Relaxed structures: Fm-3m PbS(100) on Pmmm KAuO2(010)

2 cells of PbS(100) on 2 of KAuO2(010), with [010] along [001]; the film is strained by +1.8% and −2.3% in the plane and +0.3% along its normal. The learned potential PET-MAD placed the film on the substrate, for up to three pairs of terminations. DFT then relaxed up to 6 Å on each side of the interface, with the rest of the substrate held and the rest of the film rigid, and the same atoms of each slab alone.

The interface (14 Au, 14 K, 28 O, 16 Pb and 16 S atoms), relaxed in r2SCAN+rVV10:
88
Lattice="0 5.8059 0 -6.0499 0 0 0 0 60.48" pbc="T T F"
K -6.045 5.803 6.57
O -4.54 1.58 8.089
O -1.503 1.58 8.094
Au -6.046 2.903 8.138
Au -3.022 2.902 8.08
O -4.539 4.225 8.093
O -1.505 4.225 8.096
K -3.022 0.001 9.741
K -6.047 0.001 9.924
O -4.537 1.575 11.624
O -1.513 1.575 11.624
Au -3.024 2.904 11.629
Au 0 2.904 11.624
O -4.538 4.232 11.624
O -1.513 4.232 11.623
K -3.025 0 13.374
K 0 0 13.374
O -4.537 1.568 15.134
O -1.512 1.568 15.134
Au -3.025 2.903 15.134
Au 0 2.903 15.134
O -4.537 4.238 15.134
O -1.512 4.238 15.134
K -3.025 0 16.894
K 0 0 16.894
O -4.537 1.568 18.653
O -1.512 1.568 18.653
Au -3.025 2.903 18.653
Au 0 2.903 18.653
O -4.537 4.238 18.653
O -1.512 4.238 18.653
K -3.025 0 20.413
K 0 0 20.413
O -4.537 1.568 22.173
O -1.512 1.568 22.173
Au -3.025 2.903 22.173
Au 0 2.903 22.173
O -4.537 4.238 22.173
O -1.512 4.238 22.173
K -3.025 0 23.933
K 0 0 23.933
O -4.545 1.573 25.695
O -1.517 1.573 25.699
Au -3.031 2.902 25.69
Au -0.006 2.902 25.696
O -4.545 4.231 25.695
O -1.517 4.231 25.692
K -3.035 5.803 27.346
K -0.013 5.801 27.584
O -4.553 1.58 29.206
O -1.528 1.58 29.242
Au -3.042 2.895 29.192
Au -0.017 2.895 29.231
O -4.555 4.21 29.232
O -1.531 4.21 29.192
K -3.043 5.793 30.586
Pb -1.296 1.465 33.063
Pb -4.672 4.15 33.056
S -1.412 4.264 33.136
S -4.57 1.364 33.153
Pb -4.473 1.339 35.943
S -1.457 1.379 35.879
S -4.521 4.246 35.875
Pb -1.508 4.284 35.929
S -4.503 1.358 38.998
Pb -1.478 1.358 38.998
Pb -4.503 4.261 38.998
S -1.478 4.261 38.998
Pb -4.503 1.358 41.979
S -1.478 1.358 41.979
S -4.503 4.261 41.979
Pb -1.478 4.261 41.979
S -4.503 1.358 44.96
Pb -1.478 1.358 44.96
Pb -4.503 4.261 44.96
S -1.478 4.261 44.96
Pb -4.503 1.358 47.941
S -1.478 1.358 47.941
S -4.503 4.261 47.941
Pb -1.478 4.261 47.941
S -4.497 1.355 51.096
Pb -1.472 1.357 51.051
Pb -4.497 4.26 51.051
S -1.472 4.258 51.096
S -1.473 1.354 53.829
S -4.498 4.257 53.829
Pb -4.513 1.352 53.874
Pb -1.488 4.255 53.874

The strained slab of Fm-3m PbS(100) alone (16 Pb and 16 S atoms), relaxed in r2SCAN+rVV10:
32
Lattice="0 5.8059 0 -6.0499 0 0 0 0 34.56" pbc="T T F"
Pb -1.567 1.348 6.902
S -4.391 1.351 6.934
S -1.596 4.249 6.934
Pb -4.42 4.251 6.898
Pb -4.496 1.348 9.73
S -1.498 1.348 9.696
S -4.49 4.251 9.694
Pb -1.493 4.251 9.728
S -4.508 1.351 12.808
Pb -1.483 1.351 12.808
Pb -4.508 4.254 12.808
S -1.483 4.254 12.808
Pb -4.508 1.351 15.789
S -1.483 1.351 15.789
S -4.508 4.254 15.789
Pb -1.483 4.254 15.789
S -4.508 1.351 18.771
Pb -1.483 1.351 18.771
Pb -4.508 4.254 18.771
S -1.483 4.254 18.771
Pb -4.508 1.351 21.752
S -1.483 1.351 21.752
S -4.508 4.254 21.752
Pb -1.483 4.254 21.752
S -4.502 1.348 24.907
Pb -1.477 1.35 24.861
Pb -4.502 4.253 24.861
S -1.477 4.251 24.907
S -1.478 1.347 27.64
S -4.503 4.25 27.64
Pb -4.517 1.345 27.684
Pb -1.492 4.248 27.684
